Relaxed structures from a DFT study of Mn on Co's site at the prismatic ⟨a⟩ edge dislocation in Co (P63/mmc)

They can include metastable forms and reference structures, such as a clean host or a free molecule. Learned potentials proposed many of the starting structures, and made any amorphous part.

The defect in the dipole's cell (Co647Mn, net moment 1074.6 μB), relaxed in RPBE with the first 418 atoms held:
648
Lattice="34.2018 0 0 1.196 26.1624 0 0 0 8.156" pbc="T T T"
Co 30.947 1.248 0.001
Co 15.282 1.448 0.001
Co 33.582 1.363 0.001
Co 2.027 1.491 0.001
Co 4.681 1.609 0.001
Co 12.645 1.569 0.001
Co 7.336 1.68 0.001
Co 10.004 1.654 0.001
Co 29.584 3.343 0.001
Co 19.279 3.416 0.001
Co 32.184 3.433 0.001
Co 0.604 3.548 0.001
Co 16.681 3.523 0.001
Co 14.055 3.643 0.001
Co 3.256 3.677 0.001
Co 5.948 3.788 0.001
Co 8.689 3.794 0.001
Co 11.393 3.764 0.001
Co 20.625 5.539 0.001
Co 23.17 5.476 0.001
Co 25.712 5.454 0
Co 28.258 5.478 0
Co 30.814 5.542 0
Co 18.069 5.632 0.001
Co 33.387 5.639 0
Co 15.489 5.74 0.001
Co 1.791 5.756 0
Co 4.462 5.893 0
Co 12.86 5.859 0.001
Co 7.307 5.96 0.001
Co 10.089 5.976 0.001
Co 24.451 7.643 0
Co 26.961 7.641 0
Co 21.945 7.691 0.001
Co 29.471 7.686 0
Co 19.448 7.778 0.001
Co 31.973 7.774 0
Co 16.964 7.889 0.001
Co 34.456 7.896 0.001
Co 14.511 8.026 0.001
Co 2.693 8.055 0.001
Co 12.108 8.194 0.001
Co 5.075 8.252 0.001
Co 7.418 8.374 0.002
Co 9.756 8.363 0.001
Co 25.699 9.824 0
Co 28.177 9.848 0
Co 20.755 9.941 0.001
Co 23.222 9.857 0
Co 30.647 9.928 0
Co 33.101 10.05 0.001
Co 18.301 10.056 0.001
Co 1.332 10.203 0.001
Co 15.864 10.191 0.001
Co 13.442 10.341 0.001
Co 3.75 10.373 0.001
Co 6.172 10.517 0.001
Co 11.025 10.488 0.001
Co 8.597 10.565 0.001
Co 31.811 12.207 0.001
Co 17.148 12.363 0.001
Co 34.24 12.359 0.001
Co 2.466 12.515 0.001
Co 14.72 12.501 0.001
Co 4.905 12.645 0.001
Co 12.286 12.629 0.001
Co 7.365 12.718 0.001
Co 9.833 12.71 0.001
Co 32.974 14.515 0.001
Co 1.202 14.665 0.001
Co 3.648 14.791 0.001
Co 13.531 14.785 0.001
Co 6.114 14.875 0.001
Co 8.594 14.902 0.001
Co 11.071 14.87 0.001
Co 34.119 16.813 0.001
Co 2.369 16.935 0.001
Co 4.845 17.024 0.001
Co 12.322 17.026 0.001
Co 7.337 17.072 0.001
Co 9.833 17.072 0.001
Co 1.031 19.062 0.001
Co 3.535 19.158 0.001
Co 6.054 19.223 0.001
Co 8.577 19.248 0.001
Co 11.097 19.229 0.001
Co 13.61 19.169 0.001
Co 2.163 21.256 0.001
Co 4.732 21.344 0.001
Co 7.291 21.399 0.001
Co 9.845 21.406 0.001
Co 12.396 21.365 0.001
Co 34.966 23.315 0.001
Co 3.377 23.429 0.001
Co 5.975 23.517 0.001
Co 11.141 23.542 0.001
Co 13.726 23.47 0.001
Co 8.561 23.56 0.001
Co 33.546 25.354 0.001
Co 1.986 25.481 0.001
Co 15.089 25.548 0.001
Co 4.62 25.599 0.001
Co 12.473 25.646 0.001
Co 7.243 25.683 0.001
Co 9.857 25.705 0.001
Co 32.291 0.679 2.04
Co 0.731 0.806 2.04
Co 3.376 0.924 2.04
Co 13.939 0.867 2.04
Co 6.025 1.021 2.04
Co 8.662 1.047 2.04
Co 11.309 0.97 2.04
Co 28.304 2.644 2.04
Co 30.901 2.732 2.04
Co 17.96 2.802 2.04
Co 33.513 2.845 2.04
Co 15.352 2.922 2.04
Co 1.942 2.969 2.04
Co 12.724 3.042 2.04
Co 4.597 3.087 2.04
Co 10.064 3.137 2.04
Co 7.308 3.195 2.04
Co 21.884 4.802 2.04
Co 24.435 4.759 2.039
Co 26.988 4.764 2.04
Co 29.547 4.817 2.04
Co 19.329 4.884 2.04
Co 32.116 4.905 2.04
Co 0.498 5.011 2.04
Co 16.766 4.986 2.04
Co 3.113 5.12 2.04
Co 14.178 5.092 2.04
Co 5.794 5.2 2.04
Co 8.76 5.176 2.04
Co 11.54 5.184 2.04
Co 23.183 6.936 2.039
Co 25.704 6.915 2.039
Co 28.227 6.94 2.039
Co 20.671 6.998 2.04
Co 30.746 7.003 2.039
Co 18.172 7.089 2.04
Co 33.251 7.098 2.04
Co 1.523 7.213 2.04
Co 15.695 7.195 2.04
Co 3.937 7.349 2.04
Co 13.263 7.314 2.04
Co 10.896 7.438 2.04
Co 6.281 7.463 2.041
Co 8.582 7.479 2.041
Co 21.96 9.141 2.04
Co 24.448 9.093 2.039
Co 26.944 9.091 2.039
Co 29.437 9.137 2.039
Co 19.489 9.227 2.04
Co 31.914 9.225 2.04
Co 17.037 9.339 2.04
Co 34.367 9.346 2.04
Co 2.593 9.495 2.04
Co 14.605 9.47 2.04
Co 12.192 9.616 2.04
Co 5.001 9.655 2.04
Co 9.791 9.741 2.04
Co 7.399 9.761 2.041
Co 30.635 11.369 2.039
Co 18.31 11.501 2.04
Co 33.081 11.494 2.04
Co 1.31 11.644 2.04
Co 15.879 11.634 2.04
Co 3.734 11.798 2.04
Co 13.454 11.774 2.04
Co 6.161 11.919 2.04
Co 11.028 11.897 2.04
Co 8.596 11.958 2.04
Co 31.818 13.644 2.04
Co 34.246 13.8 2.04
Co 14.705 13.942 2.04
Co 2.472 13.952 2.04
Co 4.911 14.076 2.04
Co 7.362 14.142 2.04
Co 9.819 14.136 2.04
Co 12.267 14.062 2.04
Co 1.183 16.109 2.04
Co 3.635 16.233 2.04
Co 13.528 16.227 2.04
Co 6.105 16.314 2.04
Co 8.584 16.34 2.04
Co 11.061 16.309 2.04
Co 2.308 18.386 2.04
Co 4.811 18.475 2.04
Co 7.321 18.523 2.04
Co 9.83 18.522 2.04
Co 12.336 18.475 2.04
Co 35.093 20.521 2.04
Co 3.465 20.619 2.04
Co 13.654 20.628 2.04
Co 6.022 20.685 2.04
Co 8.568 20.71 2.04
Co 11.11 20.689 2.04
Co 2.094 22.727 2.04
Co 4.695 22.818 2.04
Co 12.416 22.836 2.04
Co 7.276 22.873 2.04
Co 9.846 22.879 2.04
Co 34.897 24.797 2.04
Co 3.33 24.912 2.04
Co 5.953 25.005 2.04
Co 8.555 25.049 2.04
Co 11.148 25.03 2.04
Co 13.756 24.95 2.04
Co 30.947 1.248 4.079
Co 15.282 1.448 4.079
Co 33.582 1.363 4.079
Co 2.027 1.491 4.079
Co 4.681 1.609 4.079
Co 12.645 1.569 4.079
Co 7.336 1.68 4.079
Co 10.004 1.654 4.079
Co 29.584 3.343 4.079
Co 19.279 3.416 4.079
Co 32.184 3.433 4.079
Co 0.604 3.548 4.078
Co 16.681 3.523 4.079
Co 14.055 3.643 4.079
Co 3.256 3.677 4.079
Co 5.948 3.788 4.079
Co 8.689 3.794 4.079
Co 11.393 3.764 4.079
Co 20.625 5.539 4.079
Co 23.17 5.476 4.079
Co 25.712 5.454 4.078
Co 28.258 5.478 4.078
Co 30.814 5.542 4.078
Co 18.069 5.632 4.079
Co 33.387 5.639 4.078
Co 15.489 5.74 4.079
Co 1.791 5.756 4.078
Co 4.462 5.893 4.078
Co 12.86 5.859 4.079
Co 7.307 5.96 4.079
Co 10.089 5.976 4.079
Co 24.451 7.643 4.078
Co 26.961 7.641 4.078
Co 21.945 7.691 4.079
Co 29.471 7.686 4.078
Co 19.448 7.778 4.079
Co 31.973 7.774 4.078
Co 16.964 7.889 4.079
Co 34.456 7.897 4.079
Co 14.511 8.026 4.079
Co 2.693 8.055 4.079
Co 12.108 8.194 4.079
Co 5.075 8.252 4.079
Co 7.418 8.374 4.08
Co 9.756 8.363 4.079
Co 25.699 9.824 4.078
Co 28.177 9.848 4.078
Co 20.755 9.941 4.079
Co 23.222 9.857 4.078
Co 30.647 9.928 4.078
Co 33.101 10.05 4.079
Co 18.301 10.056 4.079
Co 1.332 10.203 4.079
Co 15.864 10.191 4.079
Co 13.442 10.341 4.079
Co 3.75 10.373 4.079
Co 6.172 10.517 4.079
Co 11.025 10.488 4.079
Co 8.597 10.565 4.079
Co 31.811 12.207 4.079
Co 17.148 12.363 4.079
Co 34.24 12.359 4.079
Co 2.466 12.515 4.079
Co 14.72 12.501 4.079
Co 4.905 12.645 4.079
Co 12.286 12.629 4.079
Co 7.365 12.718 4.079
Co 9.833 12.71 4.079
Co 32.974 14.515 4.079
Co 1.202 14.665 4.079
Co 3.648 14.791 4.079
Co 13.531 14.785 4.079
Co 6.114 14.875 4.079
Co 8.594 14.902 4.079
Co 11.071 14.87 4.079
Co 34.119 16.813 4.079
Co 2.369 16.935 4.079
Co 4.845 17.024 4.079
Co 12.322 17.026 4.079
Co 7.337 17.072 4.079
Co 9.833 17.072 4.079
Co 1.031 19.062 4.079
Co 3.535 19.158 4.079
Co 6.054 19.223 4.079
Co 8.577 19.248 4.079
Co 11.097 19.229 4.079
Co 13.61 19.169 4.079
Co 2.163 21.256 4.079
Co 4.732 21.344 4.079
Co 7.291 21.399 4.079
Co 9.845 21.406 4.079
Co 12.396 21.365 4.079
Co 34.966 23.315 4.079
Co 3.377 23.429 4.079
Co 5.975 23.517 4.079
Co 11.141 23.542 4.079
Co 13.726 23.47 4.079
Co 8.561 23.56 4.079
Co 33.546 25.354 4.079
Co 1.986 25.481 4.079
Co 15.089 25.548 4.079
Co 4.62 25.599 4.079
Co 12.473 25.646 4.079
Co 7.243 25.683 4.079
Co 9.857 25.705 4.079
Co 32.291 0.679 6.118
Co 0.731 0.806 6.118
Co 3.376 0.924 6.118
Co 13.939 0.867 6.118
Co 6.025 1.021 6.118
Co 8.662 1.047 6.118
Co 11.309 0.97 6.118
Co 28.304 2.644 6.118
Co 30.901 2.732 6.118
Co 17.96 2.802 6.118
Co 33.513 2.845 6.118
Co 15.352 2.922 6.118
Co 1.942 2.969 6.118
Co 12.724 3.042 6.118
Co 4.597 3.087 6.118
Co 10.064 3.137 6.118
Co 7.308 3.195 6.118
Co 21.884 4.802 6.118
Co 24.435 4.759 6.117
Co 26.988 4.764 6.118
Co 29.547 4.817 6.118
Co 19.329 4.884 6.118
Co 32.116 4.905 6.118
Co 0.498 5.011 6.118
Co 16.766 4.986 6.118
Co 3.113 5.12 6.118
Co 14.178 5.092 6.118
Co 5.794 5.2 6.118
Co 8.76 5.176 6.118
Co 11.54 5.184 6.118
Co 23.183 6.936 6.117
Co 25.704 6.915 6.117
Co 28.227 6.94 6.117
Co 20.671 6.998 6.118
Co 30.746 7.003 6.117
Co 18.172 7.089 6.118
Co 33.251 7.098 6.118
Co 1.523 7.213 6.118
Co 15.695 7.195 6.118
Co 3.937 7.349 6.118
Co 13.263 7.314 6.118
Co 10.896 7.438 6.118
Co 6.281 7.463 6.119
Co 8.582 7.479 6.119
Co 21.96 9.141 6.118
Co 24.448 9.093 6.117
Co 26.944 9.091 6.117
Co 29.437 9.137 6.117
Co 19.489 9.227 6.118
Co 31.914 9.225 6.118
Co 17.037 9.339 6.118
Co 34.367 9.346 6.118
Co 2.593 9.495 6.118
Co 14.605 9.47 6.118
Co 12.192 9.616 6.118
Co 5.001 9.655 6.118
Co 9.791 9.741 6.118
Co 7.399 9.761 6.119
Co 30.635 11.369 6.117
Co 18.31 11.501 6.118
Co 33.081 11.494 6.118
Co 1.31 11.644 6.118
Co 15.879 11.634 6.118
Co 3.734 11.798 6.118
Co 13.454 11.774 6.118
Co 6.161 11.919 6.118
Co 11.028 11.897 6.118
Co 8.596 11.958 6.118
Co 31.818 13.644 6.118
Co 34.246 13.8 6.118
Co 14.705 13.942 6.118
Co 2.472 13.952 6.118
Co 4.911 14.076 6.118
Co 7.362 14.142 6.118
Co 9.819 14.136 6.118
Co 12.267 14.062 6.118
Co 1.183 16.109 6.118
Co 3.635 16.233 6.118
Co 13.528 16.227 6.118
Co 6.105 16.314 6.118
Co 8.584 16.34 6.118
Co 11.061 16.309 6.118
Co 2.308 18.386 6.118
Co 4.811 18.475 6.118
Co 7.321 18.523 6.118
Co 9.83 18.522 6.118
Co 12.336 18.475 6.118
Co 35.093 20.521 6.118
Co 3.465 20.619 6.118
Co 13.654 20.628 6.118
Co 6.022 20.685 6.118
Co 8.568 20.71 6.118
Co 11.11 20.689 6.118
Co 2.094 22.727 6.118
Co 4.695 22.818 6.118
Co 12.416 22.836 6.118
Co 7.276 22.873 6.118
Co 9.846 22.879 6.118
Co 34.897 24.797 6.118
Co 3.33 24.912 6.118
Co 5.953 25.005 6.118
Co 8.555 25.049 6.118
Co 11.148 25.03 6.118
Co 13.756 24.95 6.118
Co 23.134 1.117 0
Co 25.72 1.108 0.001
Co 20.541 1.195 0.001
Co 28.337 1.172 0.001
Co 17.916 1.321 0.001
Co 21.863 3.324 0.001
Co 24.429 3.281 0.001
Co 26.999 3.29 0.001
Co 24.465 12.027 0
Co 26.922 12.023 0
Co 22.015 12.099 0
Co 29.372 12.09 0
Co 19.578 12.222 0.001
Co 25.685 14.207 0
Co 23.251 14.259 0.002
Co 28.119 14.253 0
Co 20.825 14.387 0
Co 30.548 14.369 0.001
Co 18.4 14.529 0.001
Co 15.971 14.666 0.001
Co 24.475 16.412 0.007
Co 29.272 16.521 0
Co 19.666 16.691 0.002
Co 31.685 16.666 0.001
Co 17.238 16.827 0.001
Co 14.79 16.94 0.001
Co 23.343 18.736 0.024
Co 27.965 18.709 0
Co 30.328 18.817 0
Co 32.754 18.942 0.001
Co 18.567 18.971 0.001
Co 16.099 19.081 0.001
Co 22.677 20.948 0.03
Co 25.896 20.963 0.027
Co 28.58 20.972 0.003
Co 31.201 21.041 0.001
Co 20.074 21.071 0
Co 33.791 21.147 0.001
Co 17.502 21.185 0.001
Co 14.946 21.287 0.001
Co 27.088 23.031 0.008
Co 21.547 23.111 0.007
Co 29.733 23.101 0.002
Co 18.918 23.249 0.002
Co 32.353 23.198 0.001
Co 16.316 23.37 0.001
Co 23.01 25.135 0.002
Co 25.626 25.085 0.002
Co 28.296 25.176 0.001
Co 20.35 25.291 0.001
Co 30.924 25.254 0.002
Co 17.713 25.427 0.001
Co 24.423 0.443 2.04
Co 21.819 0.49 2.04
Co 27.045 0.491 2.04
Co 19.196 0.612 2.04
Co 29.665 0.57 2.04
Co 16.57 0.745 2.04
Co 23.137 2.612 2.04
Co 25.714 2.6 2.04
Co 20.556 2.685 2.04
Co 23.212 11.294 2.039
Co 25.69 11.263 2.039
Co 28.169 11.29 2.039
Co 20.751 11.379 2.04
Co 26.915 13.449 2.039
Co 21.991 13.531 2.039
Co 24.446 13.451 2.039
Co 29.374 13.522 2.039
Co 19.557 13.661 2.04
Co 17.131 13.803 2.04
Co 25.666 15.598 2.039
Co 23.239 15.669 2.039
Co 28.097 15.657 2.039
Co 20.822 15.816 2.04
Co 30.52 15.796 2.04
Co 18.405 15.972 2.04
Co 32.945 15.958 2.04
Co 15.974 16.11 2.04
Co 24.487 17.81 2.039
Co 26.822 17.785 2.039
Co 22.134 17.945 2.039
Co 29.175 17.932 2.039
Co 19.743 18.135 2.04
Co 31.571 18.107 2.04
Co 17.302 18.276 2.04
Co 34.023 18.26 2.04
Co 14.827 18.389 2.04
Co 27.147 20.16 2.04
Co 21.385 20.287 2.04
Co 24.297 20.25 2.039
Co 29.877 20.269 2.04
Co 18.774 20.425 2.04
Co 32.51 20.396 2.04
Co 16.202 20.536 2.04
Co 22.9 22.394 2.04
Co 25.682 22.372 2.04
Co 28.394 22.382 2.04
Co 20.216 22.521 2.04
Co 31.051 22.485 2.04
Co 17.592 22.646 2.04
Co 33.683 22.611 2.04
Co 14.998 22.754 2.04
Co 24.304 24.462 2.04
Co 26.982 24.501 2.04
Co 21.642 24.586 2.04
Co 29.624 24.565 2.04
Co 18.997 24.721 2.04
Co 32.26 24.672 2.04
Co 16.371 24.846 2.04
Co 22.677 20.948 4.05
Co 23.134 1.117 4.08
Co 25.72 1.108 4.079
Co 20.541 1.195 4.079
Co 28.337 1.172 4.079
Co 17.916 1.321 4.079
Co 21.863 3.324 4.079
Co 24.429 3.281 4.078
Co 26.999 3.291 4.079
Co 24.465 12.027 4.078
Co 26.922 12.023 4.078
Co 22.015 12.099 4.078
Co 29.372 12.09 4.078
Co 19.578 12.222 4.079
Co 25.685 14.206 4.078
Co 23.251 14.259 4.077
Co 28.119 14.253 4.078
Co 20.825 14.387 4.079
Co 30.548 14.369 4.079
Co 18.4 14.529 4.079
Co 15.971 14.666 4.079
Co 24.475 16.412 4.071
Co 26.87 16.414 4.079
Co 22.077 16.538 4.082
Co 29.272 16.521 4.078
Co 19.665 16.691 4.078
Co 31.685 16.666 4.079
Co 17.238 16.827 4.079
Co 14.79 16.94 4.079
Co 23.343 18.736 4.054
Co 25.647 18.678 4.079
Co 27.965 18.709 4.078
Co 20.985 18.836 4.083
Co 30.328 18.817 4.08
Co 32.754 18.942 4.079
Co 18.567 18.971 4.079
Co 16.099 19.081 4.079
Co 25.896 20.963 4.053
Co 28.58 20.972 4.077
Co 31.201 21.041 4.079
Co 20.074 21.071 4.079
Co 33.791 21.147 4.079
Co 17.502 21.185 4.079
Co 14.946 21.287 4.079
Co 24.291 22.874 4.108
Co 27.088 23.031 4.072
Co 21.547 23.111 4.073
Co 29.733 23.101 4.078
Co 18.918 23.249 4.078
Co 32.353 23.198 4.079
Co 16.316 23.37 4.079
Co 23.01 25.135 4.077
Co 25.626 25.085 4.077
Co 28.296 25.176 4.079
Co 20.35 25.291 4.079
Co 30.924 25.254 4.078
Co 17.713 25.427 4.079
Co 24.427 0.446 6.118
Co 21.816 0.492 6.118
Co 27.048 0.494 6.118
Co 19.194 0.614 6.118
Co 29.666 0.571 6.118
Co 16.569 0.746 6.118
Co 23.137 2.612 6.118
Co 25.714 2.601 6.118
Co 20.555 2.686 6.118
Co 23.212 11.294 6.117
Co 25.69 11.263 6.117
Co 28.169 11.29 6.117
Co 20.75 11.378 6.118
Co 26.915 13.45 6.117
Co 21.99 13.53 6.117
Co 24.446 13.45 6.117
Co 29.374 13.523 6.117
Co 19.557 13.662 6.118
Co 17.131 13.803 6.118
Co 25.665 15.597 6.117
Co 23.239 15.66 6.117
Co 28.095 15.66 6.117
Co 20.823 15.82 6.118
Co 30.519 15.796 6.118
Co 18.405 15.972 6.118
Co 32.944 15.958 6.118
Co 15.974 16.11 6.118
Co 24.475 17.784 6.117
Co 26.815 17.797 6.117
Co 29.172 17.932 6.117
Co 22.145 17.963 6.117
Co 19.742 18.132 6.118
Co 31.57 18.107 6.118
Co 17.302 18.276 6.118
Co 34.023 18.26 6.118
Co 14.827 18.389 6.118
Co 27.167 20.172 6.118
Co 21.385 20.301 6.117
Mn 24.292 20.274 6.118
Co 29.872 20.269 6.118
Co 18.777 20.423 6.118
Co 32.51 20.396 6.118
Co 16.203 20.536 6.118
Co 22.859 22.43 6.118
Co 25.729 22.407 6.118
Co 28.407 22.387 6.118
Co 20.202 22.526 6.118
Co 31.051 22.485 6.118
Co 17.592 22.646 6.118
Co 33.683 22.611 6.118
Co 14.997 22.754 6.118
Co 24.304 24.477 6.118
Co 26.991 24.503 6.118
Co 21.634 24.588 6.118
Co 29.629 24.568 6.118
Co 18.993 24.722 6.118
Co 32.261 24.673 6.118
Co 16.371 24.846 6.118
Co 24.291 22.874 8.128
Co 26.869 16.414 8.155
Co 22.077 16.538 8.153
Co 25.647 18.678 8.155
Co 20.985 18.836 8.153
